Relaxed structures from a DFT study of the reaction SiHCl3(g) → SiCl3* + H* (dissociative adsorption) at the two atoms of one dimer (bare Ge and bare Ge) on clean Ge(001)-2×1

They can include metastable forms and reference structures, such as a clean host or a free molecule. Learned potentials proposed many of the starting structures, and made any amorphous part.

A slab (Cl3Ge112H33Si), relaxed in r2SCAN+rVV10 with the first 64 atoms held:
149
Lattice="16.001 0 0 0 16.001 0 0 0 27.5" pbc="T T F"
H 2 0.829 6
H 6 0.829 6
H 10.001 0.829 6
H 14.001 0.829 6
H 2 3.171 6
H 6 3.171 6
H 10.001 3.171 6
H 14.001 3.171 6
H 2 4.829 6
H 6 4.829 6
H 10.001 4.829 6
H 14.001 4.829 6
H 2 7.171 6
H 6 7.171 6
H 10.001 7.171 6
H 14.001 7.171 6
H 2 8.83 6
H 6 8.83 6
H 10.001 8.83 6
H 14.001 8.83 6
H 2 11.172 6
H 6 11.172 6
H 10.001 11.172 6
H 14.001 11.172 6
H 2 12.83 6
H 6 12.83 6
H 10.001 12.83 6
H 14.001 12.83 6
H 2 15.172 6
H 6 15.172 6
H 10.001 15.172 6
H 14.001 15.172 6
Ge 2 2 7
Ge 6 2 7
Ge 10.001 2 7
Ge 14.001 2 7
Ge 2 6 7
Ge 6 6 7
Ge 10.001 6 7
Ge 14.001 6 7
Ge 2 10.001 7
Ge 6 10.001 7
Ge 10.001 10.001 7
Ge 14.001 10.001 7
Ge 2 14.001 7
Ge 6 14.001 7
Ge 10.001 14.001 7
Ge 14.001 14.001 7
Ge 0 2 8.414
Ge 4 2 8.414
Ge 8.001 2 8.414
Ge 12.001 2 8.414
Ge 0 6 8.414
Ge 4 6 8.414
Ge 8.001 6 8.414
Ge 12.001 6 8.414
Ge 0 10.001 8.414
Ge 4 10.001 8.414
Ge 8.001 10.001 8.414
Ge 12.001 10.001 8.414
Ge 0 14.001 8.414
Ge 4 14.001 8.414
Ge 8.001 14.001 8.414
Ge 12.001 14.001 8.414
Ge 4.066 0 9.824
Ge 7.988 0 9.825
Ge 12.066 0 9.823
Ge 15.99 0 9.824
Ge 4.013 4 9.825
Ge 7.935 4.001 9.825
Ge 12.012 3.999 9.822
Ge 15.937 4 9.822
Ge 4.065 8 9.825
Ge 7.987 8.001 9.825
Ge 12.063 8 9.822
Ge 15.99 8.001 9.824
Ge 4.013 12 9.825
Ge 7.935 12 9.825
Ge 12.012 12.002 9.822
Ge 15.937 12.001 9.822
Ge 2.035 0 11.144
Ge 10.035 0 11.144
Ge 1.966 4 11.143
Ge 9.968 3.999 11.144
Ge 2.034 8.001 11.146
Ge 10.033 8.001 11.144
Ge 1.966 12 11.143
Ge 9.968 12.001 11.144
Ge 6.033 0 11.332
Ge 14.033 0 11.327
Ge 5.969 4.003 11.334
Ge 13.968 3.997 11.323
Ge 6.031 8.001 11.333
Ge 14.031 8 11.324
Ge 5.969 11.999 11.334
Ge 13.968 12.004 11.323
Ge 2.001 2.001 12.534
Ge 10.002 1.999 12.536
Ge 1.997 5.998 12.534
Ge 9.996 5.998 12.53
Ge 1.997 10.003 12.536
Ge 9.996 10.002 12.534
Ge 2.001 14 12.532
Ge 10.002 14.001 12.532
Ge 6.002 2.001 12.793
Ge 14.002 1.999 12.786
Ge 5.997 6.003 12.799
Ge 13.994 5.996 12.778
Ge 5.997 9.998 12.798
Ge 13.993 10.005 12.776
Ge 6.002 14 12.795
Ge 14.002 14.002 12.787
Ge 3.914 1.873 14.13
Ge 11.919 1.869 14.126
Ge 0.086 2.128 14.126
Ge 8.089 2.129 14.131
Ge 0.072 5.862 14.117
Ge 8.093 5.867 14.124
Ge 3.907 6.134 14.135
Ge 11.914 6.133 14.118
Ge 3.908 9.87 14.136
Ge 11.915 9.87 14.12
Ge 0.071 10.137 14.118
Ge 8.091 10.133 14.127
Ge 0.087 13.87 14.125
Ge 8.091 13.87 14.13
Ge 3.913 14.13 14.13
Ge 11.917 14.133 14.125
Ge 0.986 -0.001 14.913
Ge 8.991 0 14.916
Ge 3.011 4.003 14.917
Ge 11.023 4.001 14.904
Ge 0.95 8 14.885
Ge 8.984 8 14.934
Ge 3.011 12.001 14.917
Ge 11.023 12.001 14.904
Ge 3.376 0.001 15.742
Ge 11.383 0 15.741
Ge 0.617 4.001 15.74
Ge 8.638 4.002 15.74
Ge 3.323 8.002 15.733
Ge 11.398 8.001 15.744
Ge 0.617 11.999 15.74
Ge 8.637 11.999 15.74
H 8.347 7.982 17.088
Cl 6.076 6.323 17.628
Cl 6.091 9.659 17.63
Si 7.169 7.986 17.999
Cl 7.833 7.982 19.908

A slab (Cl3Ge112H33Si), relaxed in r2SCAN+rVV10 with the first 64 atoms held:
149
Lattice="16.001 0 0 0 16.001 0 0 0 27.5" pbc="T T F"
H 2 0.829 6
H 6 0.829 6
H 10.001 0.829 6
H 14.001 0.829 6
H 2 3.171 6
H 6 3.171 6
H 10.001 3.171 6
H 14.001 3.171 6
H 2 4.829 6
H 6 4.829 6
H 10.001 4.829 6
H 14.001 4.829 6
H 2 7.171 6
H 6 7.171 6
H 10.001 7.171 6
H 14.001 7.171 6
H 2 8.83 6
H 6 8.83 6
H 10.001 8.83 6
H 14.001 8.83 6
H 2 11.172 6
H 6 11.172 6
H 10.001 11.172 6
H 14.001 11.172 6
H 2 12.83 6
H 6 12.83 6
H 10.001 12.83 6
H 14.001 12.83 6
H 2 15.172 6
H 6 15.172 6
H 10.001 15.172 6
H 14.001 15.172 6
Ge 2 2 7
Ge 6 2 7
Ge 10.001 2 7
Ge 14.001 2 7
Ge 2 6 7
Ge 6 6 7
Ge 10.001 6 7
Ge 14.001 6 7
Ge 2 10.001 7
Ge 6 10.001 7
Ge 10.001 10.001 7
Ge 14.001 10.001 7
Ge 2 14.001 7
Ge 6 14.001 7
Ge 10.001 14.001 7
Ge 14.001 14.001 7
Ge 0 2 8.414
Ge 4 2 8.414
Ge 8.001 2 8.414
Ge 12.001 2 8.414
Ge 0 6 8.414
Ge 4 6 8.414
Ge 8.001 6 8.414
Ge 12.001 6 8.414
Ge 0 10.001 8.414
Ge 4 10.001 8.414
Ge 8.001 10.001 8.414
Ge 12.001 10.001 8.414
Ge 0 14.001 8.414
Ge 4 14.001 8.414
Ge 8.001 14.001 8.414
Ge 12.001 14.001 8.414
Ge 4.067 0 9.825
Ge 7.989 0 9.826
Ge 12.064 0 9.824
Ge 15.989 0 9.825
Ge 4.015 4.001 9.827
Ge 7.936 4.001 9.826
Ge 12.009 3.998 9.822
Ge 15.938 3.999 9.82
Ge 4.065 8 9.825
Ge 7.987 8.001 9.826
Ge 12.061 8 9.822
Ge 15.988 8.001 9.822
Ge 4.016 12 9.827
Ge 7.936 12 9.825
Ge 12.011 12.003 9.82
Ge 15.938 12.003 9.82
Ge 2.036 0.002 11.145
Ge 10.034 -0.001 11.147
Ge 1.966 4.001 11.142
Ge 9.967 4 11.147
Ge 2.031 8.002 11.142
Ge 10.032 7.999 11.146
Ge 1.967 12.001 11.141
Ge 9.969 12.001 11.143
Ge 6.033 0.001 11.333
Ge 14.032 -0.001 11.328
Ge 5.971 4.005 11.338
Ge 13.968 3.993 11.317
Ge 6.031 7.999 11.334
Ge 14.03 8.001 11.322
Ge 5.972 11.997 11.337
Ge 13.968 12.008 11.318
Ge 2.001 2.003 12.535
Ge 10.001 1.999 12.538
Ge 1.995 6.002 12.53
Ge 9.992 5.998 12.537
Ge 1.992 10.002 12.532
Ge 9.999 10.003 12.53
Ge 1.999 14 12.532
Ge 9.999 13.999 12.536
Ge 6.003 2.002 12.796
Ge 14 1.999 12.785
Ge 6.004 6.005 12.808
Ge 13.993 5.991 12.767
Ge 6.003 9.994 12.802
Ge 13.991 10.011 12.768
Ge 6.003 14 12.796
Ge 13.997 14.001 12.789
Ge 3.914 1.876 14.131
Ge 11.919 1.869 14.127
Ge 0.084 2.128 14.125
Ge 8.09 2.13 14.137
Ge 0.066 5.854 14.109
Ge 8.1 5.869 14.143
Ge 3.902 6.132 14.128
Ge 11.921 6.129 14.11
Ge 3.903 9.878 14.128
Ge 11.919 9.872 14.112
Ge 0.064 10.146 14.111
Ge 8.106 10.123 14.125
Ge 0.084 13.872 14.124
Ge 8.089 13.866 14.136
Ge 3.912 14.135 14.129
Ge 11.911 14.127 14.131
Ge 0.984 0 14.913
Ge 3.01 4.004 14.922
Ge 11.026 4.002 14.905
Ge 0.914 8 14.877
Ge 3.009 12.008 14.917
Ge 11.015 11.995 14.915
Ge 8.99 15.999 14.919
Ge 9.016 7.998 14.965
Ge 3.374 0.004 15.742
Ge 11.382 0 15.742
Ge 0.612 4 15.74
Ge 3.284 8.005 15.703
Ge 11.439 7.999 15.734
Ge 0.613 12.001 15.739
Ge 8.626 11.989 15.747
Ge 8.644 3.999 15.751
H 6.061 8.424 16.145
Si 6.288 7.892 17.493
Cl 5.788 5.932 17.624
Cl 8.322 8.026 17.818
Cl 5.366 8.989 18.918

A slab (Cl3Ge112H33Si), relaxed in r2SCAN+rVV10 with the first 64 atoms held:
149
Lattice="16.001 0 0 0 16.001 0 0 0 27.5" pbc="T T F"
H 2 0.829 6
H 6 0.829 6
H 10.001 0.829 6
H 14.001 0.829 6
H 2 3.171 6
H 6 3.171 6
H 10.001 3.171 6
H 14.001 3.171 6
H 2 4.829 6
H 6 4.829 6
H 10.001 4.829 6
H 14.001 4.829 6
H 2 7.171 6
H 6 7.171 6
H 10.001 7.171 6
H 14.001 7.171 6
H 2 8.83 6
H 6 8.83 6
H 10.001 8.83 6
H 14.001 8.83 6
H 2 11.172 6
H 6 11.172 6
H 10.001 11.172 6
H 14.001 11.172 6
H 2 12.83 6
H 6 12.83 6
H 10.001 12.83 6
H 14.001 12.83 6
H 2 15.172 6
H 6 15.172 6
H 10.001 15.172 6
H 14.001 15.172 6
Ge 2 2 7
Ge 6 2 7
Ge 10.001 2 7
Ge 14.001 2 7
Ge 2 6 7
Ge 6 6 7
Ge 10.001 6 7
Ge 14.001 6 7
Ge 2 10.001 7
Ge 6 10.001 7
Ge 10.001 10.001 7
Ge 14.001 10.001 7
Ge 2 14.001 7
Ge 6 14.001 7
Ge 10.001 14.001 7
Ge 14.001 14.001 7
Ge 0 2 8.414
Ge 4 2 8.414
Ge 8.001 2 8.414
Ge 12.001 2 8.414
Ge 0 6 8.414
Ge 4 6 8.414
Ge 8.001 6 8.414
Ge 12.001 6 8.414
Ge 0 10.001 8.414
Ge 4 10.001 8.414
Ge 8.001 10.001 8.414
Ge 12.001 10.001 8.414
Ge 0 14.001 8.414
Ge 4 14.001 8.414
Ge 8.001 14.001 8.414
Ge 12.001 14.001 8.414
Ge 4.065 -0.001 9.823
Ge 7.988 0 9.824
Ge 12.067 -0.001 9.822
Ge 15.99 0 9.824
Ge 4.012 4 9.825
Ge 7.936 4.002 9.825
Ge 12.01 4.001 9.826
Ge 15.935 4.001 9.824
Ge 4.064 7.999 9.824
Ge 7.987 8 9.825
Ge 12.064 7.998 9.822
Ge 15.989 8.001 9.825
Ge 4.012 12.001 9.824
Ge 7.937 12.001 9.823
Ge 12.017 12.003 9.821
Ge 15.936 12.001 9.824
Ge 2.035 0.001 11.144
Ge 10.036 0.003 11.14
Ge 1.966 4.001 11.145
Ge 2.033 8.002 11.144
Ge 10.034 8.002 11.142
Ge 1.967 12.001 11.143
Ge 9.973 12.01 11.138
Ge 9.965 4.008 11.15
Ge 5.968 4 11.332
Ge 13.967 4.001 11.33
Ge 6.03 7.995 11.33
Ge 14.031 8 11.328
Ge 5.969 11.999 11.327
Ge 13.969 12 11.329
Ge 6.031 15.998 11.329
Ge 14.034 15.998 11.328
Ge 2.001 2.001 12.536
Ge 10.007 2.001 12.529
Ge 1.998 6.002 12.533
Ge 9.994 6.008 12.547
Ge 2 10.003 12.536
Ge 10.006 10.01 12.516
Ge 2 14.001 12.532
Ge 10.001 14.006 12.534
Ge 5.998 1.997 12.788
Ge 14.005 1.997 12.785
Ge 5.996 5.997 12.8
Ge 13.995 6.003 12.791
Ge 5.997 9.997 12.784
Ge 13.994 9.999 12.789
Ge 6 13.997 12.791
Ge 14 13.999 12.792
Ge 3.915 1.874 14.132
Ge 11.923 1.861 14.122
Ge 0.086 2.128 14.127
Ge 8.091 2.101 14.114
Ge 8.08 5.85 14.142
Ge 0.082 5.871 14.125
Ge 3.907 6.136 14.132
Ge 11.912 6.139 14.136
Ge 3.915 9.875 14.13
Ge 11.906 9.863 14.127
Ge 0.08 10.131 14.124
Ge 8.1 10.118 14.087
Ge 0.087 13.87 14.127
Ge 8.084 13.851 14.131
Ge 3.912 14.133 14.127
Ge 11.912 14.126 14.129
Ge 0.987 -0.001 14.914
Ge 3.012 4.005 14.917
Ge 11.031 3.994 14.895
Ge 0.978 8.002 14.907
Ge 8.965 7.99 14.935
Ge 3.013 12.003 14.914
Ge 11.009 11.994 14.91
Ge 8.989 15.977 14.915
Ge 3.378 0.002 15.742
Ge 0.619 4 15.74
Ge 8.649 3.96 15.721
Ge 3.365 8.006 15.743
Ge 0.621 11.998 15.741
Ge 8.617 11.968 15.731
Ge 11.381 15.997 15.742
Ge 11.375 8.002 15.765
Cl 5.742 5.589 17.542
Cl 7.219 8.566 17.543
H 8.564 6.054 17.912
Si 7.288 6.664 18.302
Cl 7.131 6.758 20.318
